Relaxed surfaces of GeSi7 (P-43m)

Miller indices refer to the conventional cell with roughly a = 5.5 Å. A slab's termination, or an adsorbate's site, needn't be the most stable one. Unless it was free, the lattice is the bulk crystal's, which may come from another functional.

A (100) slab with Ge2Si2 beyond the crystal's formula (6 Ge and 30 Si atoms), relaxed in r2SCAN:
36
Lattice="7.7336 0 0 0 7.7336 0 0 0 27.5981" pbc="T T F"
Ge 3.698 4.434 8.107
Ge 0.066 7.055 8.107
Si 7.614 4.782 8.972
Si 3.885 6.706 8.972
Si 5.574 3.888 9.6
Si 5.924 7.602 9.6
Si 1.906 3.925 9.759
Si 1.859 7.563 9.759
Si 5.748 1.878 10.872
Si 1.881 1.878 10.979
Si 5.747 5.745 11.129
Si 1.88 5.744 11.28
Si 3.858 1.823 12.309
Si 7.638 1.938 12.308
Si 3.862 5.731 12.539
Si 7.632 5.763 12.539
Ge 7.584 0.045 13.799
Ge 3.911 3.717 13.799
Si 7.648 3.781 13.799
Si 3.846 7.713 13.799
Si 1.896 3.765 15.059
Si 1.864 7.729 15.059
Si 5.804 3.771 15.29
Si 5.69 7.725 15.289
Si 1.877 5.747 16.318
Si 1.878 1.88 16.469
Si 5.745 5.748 16.619
Si 5.745 1.881 16.726
Si 3.696 5.726 17.839
Si 0.058 5.772 17.839
Si 0.021 1.707 17.998
Si 3.735 2.057 17.998
Si 2.84 0.018 18.626
Si 0.915 3.747 18.626
Ge 3.188 3.933 19.491
Ge 0.567 7.565 19.491

A (100) slab with Ge3Si beyond the crystal's formula (8 Ge and 36 Si atoms), relaxed in r2SCAN:
44
Lattice="5.4685 0 0 0 10.937 0 0 0 30.3055" pbc="T T F"
Ge 0.969 10.089 8.098
Si 0.944 4.584 8.249
Si 4.808 0.76 8.924
Ge 4.797 6.221 8.852
Si 2.686 0.047 9.639
Si 2.649 5.474 9.649
Si 0.082 8.372 9.631
Si 0.046 2.882 9.655
Si 1.468 1.532 11.027
Si 4.016 4.089 11.036
Si 1.465 7.004 11.018
Si 4.03 9.559 11.009
Ge 5.467 0.087 12.334
Ge 5.465 5.564 12.335
Si 2.725 2.825 12.511
Si 2.737 8.296 12.491
Si 4.103 1.45 13.8
Si 1.356 4.201 13.804
Si 4.104 6.925 13.798
Si 1.363 9.662 13.797
Si 2.734 0.084 15.153
Si 0 2.822 15.153
Si 2.734 5.562 15.153
Si 0 8.292 15.153
Si 1.365 1.45 16.505
Si 4.112 4.201 16.502
Si 1.364 6.925 16.508
Si 4.105 9.662 16.509
Si 2.744 2.825 17.795
Si 2.731 8.296 17.814
Ge 0.002 0.087 17.972
Ge 0.004 5.564 17.971
Si 4 1.532 19.278
Si 1.453 4.089 19.27
Si 4.004 7.004 19.288
Si 1.438 9.559 19.297
Si 2.783 0.047 20.667
Si 5.423 2.882 20.65
Si 2.82 5.474 20.657
Si 5.386 8.372 20.674
Si 0.66 0.76 21.382
Ge 0.671 6.221 21.453
Si 4.524 4.584 22.057
Ge 4.5 10.089 22.207

A (100) slab with Ge2Si4 beyond the crystal's formula (4 Ge and 18 Si atoms), relaxed in r2SCAN:
22
Lattice="5.4685 0 0 0 5.4685 0 0 0 30.3055" pbc="T T F"
Si 1.06 0.96 8.228
Ge 4.906 4.806 8.848
Si 2.752 0.073 9.645
Si 0.173 2.652 9.644
Si 4.118 1.469 11.022
Si 1.568 4.019 11.023
Ge 0.093 5.463 12.33
Si 2.834 2.734 12.504
Si 1.458 1.359 13.796
Si 4.204 4.105 13.803
Si 2.832 0 15.153
Si 0.101 2.734 15.153
Si 4.204 1.363 16.503
Si 1.458 4.109 16.51
Si 2.834 2.734 17.801
Ge 0.093 0.006 17.976
Si 1.568 1.45 19.283
Si 4.118 3.999 19.283
Si 0.173 2.817 20.661
Si 2.752 5.395 20.661
Ge 4.906 0.663 21.457
Si 1.06 4.508 22.078

A (100) slab with Ge3Si5 beyond the crystal's formula (6 Ge and 26 Si atoms), relaxed in r2SCAN:
32
Lattice="5.4685 0 0 0 10.937 0 0 0 24.837" pbc="T T F"
Ge 0.187 0.536 6.967
Si 1.692 2.339 7.734
Ge 4.511 6.178 7.965
Si 3.848 1.416 8.41
Si 0.945 4.406 8.466
Si 0.923 9.902 8.598
Si 5.436 7.931 9.529
Si 2.814 5.351 9.622
Si 2.763 10.747 9.721
Si 5.384 2.605 9.774
Si 1.451 6.768 10.967
Si 4.117 9.312 10.992
Si 1.351 1.193 11.067
Si 4.057 4.014 11.115
Si 2.734 2.579 12.419
Ge 0 5.452 12.419
Si 2.734 8.058 12.419
Ge 0 10.702 12.419
Si 1.411 4.014 13.722
Si 4.118 1.193 13.77
Si 1.352 9.312 13.845
Si 4.018 6.768 13.87
Si 0.085 2.605 15.063
Si 2.706 10.747 15.116
Si 2.655 5.351 15.215
Si 0.032 7.931 15.308
Si 4.546 9.902 16.239
Si 1.62 1.416 16.427
Si 4.523 4.406 16.371
Ge 0.958 6.178 16.872
Si 3.776 2.339 17.103
Ge 5.282 0.536 17.87

A (100) slab with GeSi beyond the crystal's formula (3 Ge and 15 Si atoms), relaxed in r2SCAN:
18
Lattice="5.4685 0 0 0 5.4685 0 0 0 27.5981" pbc="T T F"
Si 2.139 3.112 8.256
Ge 0.513 4.753 8.869
Si 1.25 1.43 9.689
Si 3.832 4.021 9.657
Si 2.649 0.049 11.058
Si 5.213 2.659 11.055
Si 1.2 4.085 12.33
Si 3.9 1.383 12.512
Ge 5.344 0 13.799
Si 2.491 2.734 13.799
Si 3.9 4.085 15.086
Si 1.2 1.384 15.268
Si 5.213 2.81 16.543
Si 2.649 5.42 16.54
Si 3.832 1.448 17.941
Si 1.25 4.038 17.909
Ge 0.513 0.716 18.729
Si 2.139 2.357 19.343

A (100) slab with Si20 beyond the crystal's formula (2 Ge and 34 Si atoms), relaxed in r2SCAN:
36
Lattice="7.7336 0 0 0 7.7336 0 0 0 27.5981" pbc="T T F"
Si 7.654 0.656 8.24
Si 3.946 3.211 8.24
Si 3.837 1 8.962
Si 0.03 2.867 8.962
Si 1.783 0.108 9.61
Si 2.084 3.759 9.61
Si 5.872 0.132 9.752
Si 5.728 3.735 9.752
Si 1.933 5.8 10.844
Si 5.8 5.8 10.958
Si 1.933 1.933 11.157
Si 5.8 1.933 11.301
Si 0.048 5.741 12.294
Si 3.818 5.86 12.294
Si 0.052 1.92 12.552
Si 3.815 1.947 12.552
Si 0.037 3.904 13.799
Ge 3.767 3.967 13.799
Ge 0.1 7.634 13.799
Si 3.83 7.697 13.799
Si 5.787 3.919 15.046
Si 5.814 7.681 15.046
Si 1.874 3.915 15.304
Si 1.993 7.685 15.304
Si 5.8 1.933 16.297
Si 5.8 5.8 16.441
Si 1.933 1.933 16.64
Si 1.933 5.8 16.754
Si 7.601 1.861 17.846
Si 3.999 2.005 17.846
Si 3.975 5.65 17.988
Si 7.626 5.95 17.988
Si 6.733 3.896 18.637
Si 4.867 7.704 18.637
Si 7.077 0.08 19.359
Si 4.523 3.787 19.359

A (311) slab (7 Ge and 49 Si atoms), relaxed in r2SCAN with the first 20 atoms held:
56
Lattice="7.7336 0 0 3.8668 12.8248 0 0 0 25.4255" pbc="T T F"
Si 1.933 1.749 11.48
Si 5.8 1.749 11.48
Ge 3.867 8.161 11.48
Si 7.734 8.161 11.48
Si 1.952 4.075 11.88
Si 5.781 4.075 11.88
Si 3.867 10.516 11.896
Si 7.734 10.482 11.913
Si 3.867 4.664 13.129
Ge 7.734 4.664 13.129
Si 5.8 11.076 13.129
Si 9.667 11.076 13.129
Si 1.914 0.577 13.529
Si 5.819 0.577 13.529
Si 7.734 7.018 13.545
Si 3.867 6.984 13.561
Ge 3.867 1.166 14.778
Si 7.734 1.166 14.778
Si 5.8 7.578 14.778
Si 9.667 7.578 14.778
Si 3.845 7.085 7.039
Si 7.755 7.081 7.055
Si 5.799 8.18 7.799
Si 9.669 8.214 7.932
Ge 6.981 2.829 8.461
Si 3.881 5.147 8.531
Si 4.658 2.912 8.613
Si 7.714 5.158 8.562
Si 9.691 10.329 8.915
Si 5.783 10.198 8.985
Si 3.876 11.468 9.717
Ge 7.73 11.493 9.691
Si 1.942 5.291 9.865
Si 5.787 5.393 9.905
Si 7.706 1.154 10.15
Si 3.895 1.208 10.152
Si 5.82 7.874 10.193
Si 9.648 7.628 10.262
Si 5.857 9.876 15.125
Si 9.609 9.883 15.123
Si 3.87 3.597 15.3
Si 7.736 3.554 15.27
Ge 3.866 10.164 16.415
Si 1.934 4.32 16.523
Si 5.83 4.276 16.521
Si 7.733 10.25 16.487
Si 3.957 12.584 16.91
Si 7.677 12.684 16.886
Si 5.913 6.691 16.955
Si 9.53 6.722 16.972
Si 3.866 7.775 17.243
Si 5.861 0.757 17.575
Si 1.083 2.578 17.821
Ge 7.709 8.068 18.082
Si 1.922 0.493 18.18
Si 6.513 2.811 18.25

A (111) slab (4 Ge and 28 Si atoms), relaxed in r2SCAN with the first 16 atoms held:
32
Lattice="7.7336 0 0 3.8668 6.6975 0 0 0 24.1688" pbc="T T F"
Si 3.867 2.233 10.138
Si 7.734 2.254 10.107
Si 5.819 5.57 10.107
Si 9.648 5.57 10.107
Ge 0 0 10.904
Si 3.867 0 10.904
Si 1.933 3.349 10.904
Si 5.8 3.349 10.904
Si 0 0 13.295
Si 3.867 0.022 13.264
Si 1.952 3.338 13.264
Si 5.781 3.338 13.264
Si 1.933 1.116 14.062
Si 5.8 1.116 14.062
Si 3.867 4.465 14.062
Ge 7.734 4.465 14.062
Si 7.734 4.465 6.551
Si 1.866 1.077 7.328
Si 5.867 1.077 7.328
Si 3.867 4.543 7.328
Ge 3.867 2.233 7.675
Si 7.734 2.388 7.726
Si 5.935 5.503 7.726
Si 9.532 5.503 7.726
Si 2.058 1.188 16.445
Si 5.676 1.188 16.445
Si 3.867 4.321 16.445
Si 7.734 4.465 16.523
Si 7.734 2.179 16.81
Si 5.754 5.608 16.81
Si 9.713 5.608 16.81
Ge 3.867 2.233 17.72

A (100) slab (3 Ge and 21 Si atoms), relaxed in r2SCAN with the first 8 atoms held:
24
Lattice="5.4685 0 0 0 5.4685 0 0 0 28.925" pbc="T T F"
Si 1.381 1.381 12.419
Si 4.088 4.088 12.419
Si 2.734 0 13.772
Si 0 2.734 13.772
Si 4.088 1.381 15.126
Si 1.381 4.088 15.126
Ge 0 0 16.506
Si 2.734 2.734 16.506
Si 3.634 3.634 6.934
Si 2.052 2.052 7.522
Si 5.413 2.782 8.258
Si 2.782 5.413 8.258
Si 4.157 1.327 9.643
Si 1.327 4.157 9.643
Si 2.735 2.735 10.979
Ge 5.467 5.467 11.099
Si 1.38 1.38 17.831
Si 4.089 4.089 17.942
Si 2.691 0.07 19.254
Si 0.07 2.691 19.254
Si 4.158 1.307 20.639
Si 1.307 4.158 20.639
Si 3.419 3.419 21.345
Ge 5.052 5.052 22.176

A (320) slab (14 Ge and 98 Si atoms), relaxed in r2SCAN:
112
Lattice="10.937 0 0 0 19.717 0 0 0 24.5168" pbc="T T F"
Ge 10.317 19.136 7.123
Si 2.079 9.307 7.252
Si 0.198 3.703 7.512
Si 2.829 13.467 7.514
Si 7.427 11.131 7.588
Si 4.741 1.205 7.735
Si 3.869 5.377 7.763
Si 9.94 1.652 7.932
Si 1.648 11.467 7.933
Si 7.875 13.355 8.157
Si 7.181 15.629 8.244
Si 5.138 3.402 8.251
Ge 0.062 8.025 8.32
Si 8.236 17.875 8.337
Si 10.166 5.696 8.413
Si 2.811 17.411 8.394
Si 1.835 15.329 8.521
Ge 5.033 7.168 8.795
Si 3.912 9.322 8.828
Si 9.228 9.78 8.832
Si 1.245 19.153 8.83
Si 6.546 19.594 8.895
Si 2.776 1.287 9.126
Si 5.53 11.167 9.106
Si 8.124 1.538 9.353
Si 1.506 3.311 9.446
Si 10.787 11.408 9.365
Si 4.199 13.144 9.413
Si 6.983 3.529 9.601
Si 9.575 13.345 9.701
Si 2.724 5.341 9.894
Si 8.322 5.444 9.893
Ge 5.484 15.19 9.875
Ge 10.849 15.308 9.886
Si 4.087 17.106 10.346
Si 9.421 17.186 10.342
Si 1.3 7.228 10.355
Si 6.853 7.207 10.354
Si 2.705 9.084 10.844
Si 8.14 9.123 10.789
Si 10.898 18.964 10.794
Si 5.452 18.969 10.878
Si 4.012 1.095 11.139
Si 1.369 11.01 11.146
Si 6.756 10.965 11.123
Si 9.544 1.115 11.188
Ge 0.049 3.016 11.392
Ge 5.422 3.058 11.443
Si 2.804 12.889 11.362
Si 8.106 12.875 11.49
Si 9.613 4.949 11.825
Si 1.406 14.796 11.778
Si 4.03 4.979 11.851
Si 6.819 14.803 11.878
Si 5.459 6.81 12.248
Si 2.721 16.686 12.241
Si 10.928 6.84 12.269
Si 8.19 16.681 12.276
Si 1.35 18.564 12.639
Si 4.144 8.701 12.691
Si 9.499 8.671 12.665
Si 6.874 18.571 12.738
Si 2.638 0.775 13.027
Ge 5.517 10.634 13.125
Ge 10.891 10.592 13.074
Si 8.272 0.761 13.154
Si 4.075 12.535 13.329
Si 6.837 2.641 13.371
Si 1.287 2.686 13.394
Si 9.481 12.555 13.378
Si 10.921 14.398 13.639
Si 2.672 4.527 13.728
Si 8.173 4.566 13.673
Si 5.43 14.404 13.722
Si 1.385 6.443 14.163
Si 6.769 6.422 14.162
Si 3.952 16.181 14.174
Si 9.555 16.261 14.171
Si 2.854 8.206 14.624
Si 8.192 8.309 14.622
Ge 5.381 18.059 14.631
Ge 0.016 18.178 14.642
Si 4.107 0.305 14.816
Si 1.514 10.121 14.916
Si 9.668 0.506 15.104
Si 6.975 10.339 15.071
Si 5.319 2.243 15.152
Si 2.656 12.112 15.164
Si 0.062 2.483 15.411
Si 8.244 12.364 15.391
Si 1.077 13.773 15.621
Si 3.759 3.871 15.685
Si 9.38 4.328 15.689
Ge 10.502 6.482 15.722
Si 6.714 14.214 15.687
Si 7.303 18.038 15.996
Si 4.698 7.954 16.104
Si 8.28 15.957 16.122
Ge 5.53 5.626 16.197
Si 2.767 15.492 16.18
Si 10.607 10.248 16.266
Si 1.713 17.739 16.273
Si 2.407 0.295 16.36
Si 7.116 2.183 16.584
Si 4.472 11.998 16.584
Si 9.337 8.274 16.753
Si 10.209 12.445 16.782
Si 1.958 2.519 16.929
Si 8.298 0.183 17.003
Si 5.667 9.948 17.005
Si 7.547 4.343 17.265
Ge 4.849 14.231 17.394

A (211) slab (5 Ge and 35 Si atoms), relaxed in r2SCAN with the first 16 atoms held:
40
Lattice="7.7336 0 0 0 9.4717 0 0 0 23.9463" pbc="T T F"
Si 1.933 0 10.299
Si 5.8 0 10.299
Si 1.952 2.36 10.288
Si 5.781 2.36 10.288
Ge 0 3.157 11.415
Si 3.867 3.157 11.415
Si 0 5.548 11.415
Si 3.867 5.517 11.437
Si 1.933 6.314 12.531
Si 5.8 6.314 12.531
Si 1.914 8.675 12.52
Si 5.819 8.675 12.52
Si 0 0 13.648
Ge 3.867 0 13.648
Si 3.867 2.391 13.648
Si 0 2.36 13.669
Si 3.769 2.459 6.774
Ge 0.639 9.361 6.88
Si 2.958 0.467 7.495
Si 0.127 2.091 7.53
Si 1.842 5.663 7.732
Si 5.735 3.022 8.001
Si 1.986 3.352 8.068
Si 5.829 5.302 8.534
Ge 3.736 6.269 9.085
Si 0.094 6.316 9.173
Si 0.011 8.691 9.177
Si 3.89 8.662 9.19
Si 5.773 3.226 14.742
Si 1.93 3.19 14.752
Si 1.847 5.555 14.777
Si 5.925 5.579 14.82
Si 3.873 6.531 15.404
Si 7.656 8.478 15.873
Si 3.948 8.798 15.994
Ge 0.04 6.119 16.291
Si 1.81 0.217 16.42
Si 6.701 1.907 16.411
Si 1.252 2.364 16.871
Si 5.911 9.398 17.198

A (211) slab (5 Ge and 35 Si atoms), relaxed in r2SCAN with the first 12 atoms held:
40
Lattice="7.7336 0 0 0 9.4717 0 0 0 25.0735" pbc="T T F"
Si 1.933 0 11.426
Si 5.8 0 11.426
Si 1.914 2.36 11.415
Si 5.819 2.36 11.415
Si 0 3.157 12.542
Ge 3.867 3.157 12.542
Si 3.867 5.548 12.542
Si 0 5.517 12.564
Si 1.952 8.675 13.648
Si 5.781 8.675 13.648
Si 1.933 6.314 13.658
Si 5.8 6.314 13.658
Si 3.867 2.299 7.666
Si 1.955 7.772 7.727
Si 5.779 7.772 7.727
Ge 3.867 9.225 8.011
Si 0 9.083 8.068
Si 0 1.975 8.528
Si 2.041 3.078 9.052
Si 5.693 3.078 9.052
Si 1.96 5.644 9.119
Si 5.774 5.644 9.119
Ge 0 6.271 10.344
Si 3.867 6.281 10.346
Si 3.867 8.625 10.358
Si 0 8.663 10.389
Ge 0 0.067 14.668
Si 3.867 0.053 14.745
Si 0 2.455 14.744
Si 3.867 2.4 14.769
Si 1.931 3.048 15.955
Si 5.803 3.048 15.955
Si 2.036 5.616 16.034
Si 5.697 5.616 16.034
Si 0 6.709 16.558
Si 3.867 8.992 17.044
Si 0 9.073 17.049
Si 1.966 0.91 17.335
Si 5.768 0.91 17.335
Ge 3.867 6.441 17.521

A (210) slab (5 Ge and 35 Si atoms), relaxed in r2SCAN with the first 14 atoms held:
40
Lattice="5.4685 0 0 0 12.228 0 0 0 26.104" pbc="T T F"
Si 2.734 0 11.212
Si 0 6.114 11.212
Si 1.381 1.828 11.841
Si 4.088 7.93 11.817
Si 2.734 3.668 12.435
Ge 0 9.782 12.435
Si 1.381 5.509 13.028
Si 4.088 11.635 13.052
Si 0 1.223 13.657
Si 2.734 7.337 13.657
Si 4.088 3.039 14.263
Si 1.381 9.165 14.287
Ge 0 4.891 14.88
Si 2.734 11.005 14.88
Si 1.909 11.076 7.134
Si 1.445 3.099 7.805
Si 2.449 0.934 8.041
Ge 4.407 7.119 8.099
Si 3.692 9.505 8.113
Si 2.787 5.096 8.716
Si 0.098 10.908 8.689
Si 1.169 6.757 9.303
Si 4.295 0.586 9.388
Ge 0.148 2.548 9.877
Si 2.642 8.51 10.014
Si 4.074 4.337 10.582
Si 1.361 10.398 10.6
Si 1.36 0.574 15.513
Si 4.073 6.751 15.473
Si 5.381 8.61 16.084
Si 2.875 2.35 16.195
Si 1.607 4.285 16.731
Si 3.863 10.321 16.798
Si 2.846 6.225 17.403
Ge 0.093 11.969 17.458
Si 1.673 9.914 17.888
Si 5.178 4.012 18.021
Si 0.973 7.631 18.001
Si 4.128 1.879 18.237
Si 4.65 6.084 18.975

A (221) slab (6 Ge and 42 Si atoms), relaxed in r2SCAN with the first 20 atoms held:
48
Lattice="7.7336 0 0 3.8668 11.6005 0 0 0 24.3858" pbc="T T F"
Si 1.933 5.8 10.144
Si 5.8 5.8 10.144
Si 1.952 1.276 10.596
Si 5.781 1.276 10.596
Si 3.867 2.578 11.056
Ge 7.734 2.578 11.056
Si 3.867 9.673 11.534
Si 7.734 9.686 11.498
Si 5.8 10.956 11.967
Si 9.667 10.956 11.967
Si 5.781 6.432 12.419
Si 9.686 6.432 12.419
Si 3.867 7.734 12.879
Ge 7.734 7.734 12.879
Si 3.867 3.241 13.321
Si 7.734 3.229 13.357
Si 1.933 4.511 13.79
Si 5.8 4.511 13.79
Si 5.781 11.588 14.241
Si 9.686 11.588 14.241
Ge 3.867 4.173 7.222
Si 7.734 3.964 7.39
Si 7.734 10.78 7.531
Si 1.968 2.766 7.64
Si 5.767 2.766 7.64
Si 2.094 0.543 8.293
Si 5.64 0.543 8.293
Si 3.867 11.162 8.372
Si 5.867 7.732 8.875
Si 9.6 7.731 8.873
Ge 3.866 8.94 9.154
Si 7.734 9.085 9.178
Si 3.867 4.507 9.67
Si 7.734 4.543 9.671
Ge 3.867 1.285 14.724
Si 7.734 1.286 14.71
Si 3.867 8.299 15.214
Si 7.735 8.491 15.26
Si 5.743 9.644 15.477
Si 9.725 9.645 15.479
Si 7.735 6.299 15.992
Si 2.071 5.275 16.081
Si 5.665 5.275 16.081
Si 1.927 3.06 16.749
Si 5.809 3.061 16.749
Si 7.735 1.778 17.029
Ge 3.868 6.636 16.983
Si 3.868 1.813 17.102

A (100) slab (6 Ge and 42 Si atoms), relaxed in r2SCAN:
48
Lattice="5.4685 0 0 0 10.937 0 0 0 30.3055" pbc="T T F"
Ge 4.666 10.776 6.938
Si 3.14 8.988 7.704
Si 4.129 6.951 8.148
Si 1.048 9.775 8.317
Si 3.766 1.639 8.485
Si 2.12 3.382 8.693
Si 2.85 5.478 9.54
Si 0.075 2.666 9.671
Si 5.464 8.164 9.664
Si 2.629 10.916 9.743
Si 4.185 4.113 10.987
Si 1.416 6.78 10.952
Si 4.08 9.512 11.034
Si 1.313 1.309 11.163
Si 2.768 2.735 12.374
Ge 0.046 5.478 12.416
Si 2.717 8.152 12.389
Ge 5.387 10.883 12.493
Si 4.049 1.374 13.827
Si 1.41 4.076 13.784
Si 4.107 6.836 13.784
Si 1.358 9.507 13.803
Si 0.015 2.711 15.131
Si 2.773 5.442 15.144
Si 5.453 8.179 15.175
Si 2.696 10.911 15.161
Si 1.362 1.367 16.521
Si 4.11 4.039 16.502
Si 1.42 6.842 16.478
Si 4.059 9.544 16.522
Ge 0.081 5.414 17.813
Ge 5.423 0.009 17.89
Si 2.752 2.684 17.917
Si 2.7 8.203 17.931
Si 4.155 6.777 19.143
Si 1.389 4.044 19.272
Si 1.284 9.581 19.318
Si 4.053 1.311 19.354
Si 0.004 2.695 20.642
Si 2.84 5.447 20.563
Si 5.393 8.135 20.634
Si 2.619 0.01 20.765
Si 3.348 8.85 21.613
Si 1.703 7.107 21.821
Si 4.421 4.306 21.989
Si 1.34 1.483 22.157
Si 2.328 3.52 22.602
Ge 0.802 5.308 23.368

A (320) slab (7 Ge and 49 Si atoms), relaxed in r2SCAN with the first 20 atoms held:
56
Lattice="5.4685 0 0 0 19.717 0 0 0 24.1339" pbc="T T F"
Si 4.088 4.948 10.366
Si 1.381 14.784 10.381
Si 0 6.825 10.742
Si 2.734 16.684 10.742
Si 4.088 8.702 11.117
Si 1.381 18.583 11.102
Si 2.734 0.758 11.5
Ge 0 10.617 11.5
Si 1.381 2.65 11.898
Si 4.088 12.531 11.883
Si 2.734 4.55 12.258
Si 0 14.409 12.258
Si 1.381 6.45 12.619
Si 4.088 16.286 12.634
Si 2.734 8.342 13.017
Ge 0 18.2 13.017
Si 4.088 0.398 13.4
Si 1.381 10.234 13.415
Si 0 2.275 13.775
Si 2.734 12.134 13.775
Ge 4.872 6.91 7.064
Si 2.155 16.89 7.16
Si 2.931 1.354 7.437
Si 0.173 11.195 7.455
Si 4.421 9.132 7.871
Si 1.668 19.039 7.882
Ge 0.219 15.36 8.343
Si 1.931 3.274 8.36
Si 2.935 5.495 8.384
Si 4.625 13.098 8.387
Si 1.225 7.128 8.789
Si 3.941 17.011 8.778
Si 2.576 9.05 9.248
Si 5.295 18.92 9.26
Si 4.05 1.178 9.549
Si 1.364 11.053 9.528
Ge 0.059 3.077 9.896
Si 2.789 12.937 9.918
Si 4.008 4.094 14.224
Si 1.318 13.992 14.216
Ge 0.041 5.974 14.594
Si 2.776 15.864 14.587
Si 4.275 8.017 14.896
Si 1.584 17.873 14.922
Si 2.892 0.119 15.372
Si 0.152 9.944 15.367
Si 1.145 1.716 15.747
Si 3.868 11.522 15.741
Si 2.187 3.956 15.796
Ge 4.933 13.816 15.838
Si 2.457 7.91 16.293
Si 5.189 17.821 16.259
Si 3.884 15.809 16.731
Si 1.209 5.866 16.787
Si 4.749 0.279 16.912
Si 2.006 10.091 16.908

A (210) slab (10 Ge and 70 Si atoms), relaxed in r2SCAN:
80
Lattice="10.937 0 0 0 12.228 0 0 0 26.128" pbc="T T F"
Ge 10.447 11.806 7.042
Si 2.049 5.514 7.15
Si 4.71 1.11 7.772
Si 10.055 1.812 7.94
Si 2.85 9.723 7.917
Si 1.768 7.646 8.025
Si 8.333 10.248 8.049
Si 0.08 4.073 8.094
Si 7.771 7.862 8.229
Si 5.135 3.22 8.545
Si 3.949 5.303 8.653
Si 1.317 11.422 8.715
Si 9.324 5.839 8.775
Si 6.613 11.937 8.756
Ge 5.525 7.267 9.243
Si 2.759 1.073 9.26
Si 8.225 1.358 9.398
Ge 10.855 7.477 9.468
Si 1.378 3.016 9.897
Si 4.093 9.156 9.861
Si 6.887 3.153 10.039
Si 9.4 9.312 10.036
Si 2.716 4.857 10.632
Si 8.173 4.999 10.649
Si 5.435 11.004 10.593
Si 10.928 11.039 10.632
Si 4.016 0.56 11.222
Si 9.537 0.608 11.22
Si 1.394 6.74 11.256
Si 6.747 6.734 11.277
Ge 0.008 2.437 11.796
Ge 5.432 2.425 11.843
Si 2.807 8.555 11.809
Si 8.103 8.587 11.856
Si 9.568 4.305 12.422
Si 1.378 10.37 12.422
Si 6.787 10.43 12.437
Si 4.041 4.266 12.486
Si 8.162 0.016 13.049
Si 10.89 6.141 13.034
Si 5.421 6.086 13.094
Si 2.694 12.212 13.079
Si 9.509 7.962 13.642
Si 1.318 1.798 13.691
Si 6.847 1.858 13.706
Si 4.099 7.923 13.706
Si 2.635 3.641 14.272
Si 8.275 3.673 14.319
Ge 5.477 9.791 14.332
Ge 10.9 9.803 14.285
Si 1.279 5.494 14.851
Si 6.862 5.488 14.872
Si 4.068 11.62 14.908
Si 9.485 11.668 14.906
Si 5.459 1.189 15.496
Si 10.903 1.224 15.535
Si 2.705 7.229 15.479
Si 8.184 7.371 15.495
Si 3.931 2.915 16.091
Si 1.419 9.075 16.089
Si 6.846 9.212 16.231
Si 9.561 3.072 16.267
Ge 5.386 4.751 16.66
Si 2.757 10.87 16.73
Ge 0.057 4.961 16.885
Si 8.227 11.155 16.868
Si 1.144 0.291 17.371
Si 6.786 0.806 17.413
Si 3.856 6.389 17.353
Si 9.417 6.925 17.475
Si 10.604 9.008 17.583
Si 2.303 4.366 17.899
Si 5.549 8.155 18.034
Si 2.864 1.98 18.079
Si 7.236 4.582 18.103
Si 8.318 2.505 18.211
Si 4.587 10.416 18.188
Si 10.178 11.118 18.356
Si 7.517 6.714 18.978
Ge 4.978 0.422 19.086

A (110) slab (3 Ge and 21 Si atoms), relaxed in r2SCAN with the first 8 atoms held:
24
Lattice="5.4685 0 0 0 7.7336 0 0 0 23.586" pbc="T T F"
Si 2.734 1.933 10.836
Si 1.381 3.867 10.817
Si 2.734 5.8 10.836
Si 1.381 0 10.855
Si 0 0 12.769
Si 4.088 1.914 12.769
Ge 0 3.867 12.769
Si 4.088 5.819 12.769
Si 2.867 1.952 6.791
Si 2.867 5.782 6.791
Si 1.798 0 7.486
Si 1.747 3.867 7.514
Ge 5.405 0 8.912
Si 4.034 1.957 8.856
Si 5.397 3.867 8.937
Si 4.034 5.777 8.856
Si 1.443 0 14.656
Si 2.786 1.929 14.747
Si 1.457 3.867 14.704
Si 2.786 5.805 14.747
Ge 5.088 0 16.142
Si 5.077 3.867 16.082
Si 3.945 1.971 16.823
Si 3.945 5.762 16.823
